Relaxed structures from a DFT study of a free-standing (100) film of 10 cation layers cut from α-PbO2-type (Pbcn) SnO2; indexed on a 4.7 × 5.7 × 5.2 Å cell, bare

They can include metastable forms, forms that only their symmetry keeps from distorting, and reference structures, such as a clean host or a free molecule. Many lattices were held, and may come from another functional. Learned potentials proposed many of the starting structures, and made any amorphous part.

A film (40 O and 20 Sn atoms), relaxed in r2SCAN+rVV10:
60
Lattice="5.2296 0 0 0 5.7302 0 0 0 37.4" pbc="T T F"
O 0.402 0.583 6.988
O 3.017 5.146 6.988
Sn 4.016 0.758 8.081
Sn 1.401 4.971 8.081
O 2.289 0.695 9.225
O 4.904 5.035 9.225
O 4.805 2.235 9.281
O 2.191 3.495 9.281
Sn 1.288 1.957 10.422
Sn 3.903 3.773 10.423
O 3.007 2.264 11.527
O 0.392 3.466 11.527
O 0.403 0.624 11.691
O 3.018 5.106 11.691
Sn 3.915 0.944 12.782
Sn 1.3 4.786 12.782
O 2.196 0.614 13.872
O 4.811 5.117 13.872
O 4.805 2.249 14.063
O 2.19 3.481 14.063
Sn 1.296 1.915 15.149
Sn 3.91 3.815 15.15
O 3.012 2.255 16.241
O 0.397 3.476 16.241
O 0.399 0.611 16.425
O 3.014 5.12 16.425
Sn 3.911 0.952 17.517
Sn 1.296 4.779 17.516
O 2.193 0.612 18.607
O 4.808 5.12 18.607
O 4.808 2.255 18.793
O 2.194 3.477 18.793
Sn 1.297 1.914 19.884
Sn 3.911 3.817 19.884
O 3.014 2.255 20.975
O 0.4 3.477 20.975
O 0.397 0.612 21.159
O 3.012 5.12 21.159
Sn 3.911 0.951 22.251
Sn 1.296 4.781 22.251
O 2.19 0.617 23.338
O 4.805 5.115 23.338
O 4.811 2.253 23.528
O 2.197 3.48 23.528
Sn 1.3 1.922 24.618
Sn 3.915 3.81 24.618
O 3.018 2.242 25.709
O 0.403 3.49 25.709
O 0.393 0.602 25.873
O 3.008 5.131 25.873
Sn 3.903 0.909 26.978
Sn 1.288 4.824 26.978
O 2.191 0.631 28.119
O 4.806 5.101 28.119
O 4.904 2.172 28.175
O 2.29 3.561 28.175
Sn 1.402 2.108 29.319
Sn 4.017 3.625 29.319
O 3.018 2.283 30.412
O 0.403 3.45 30.412
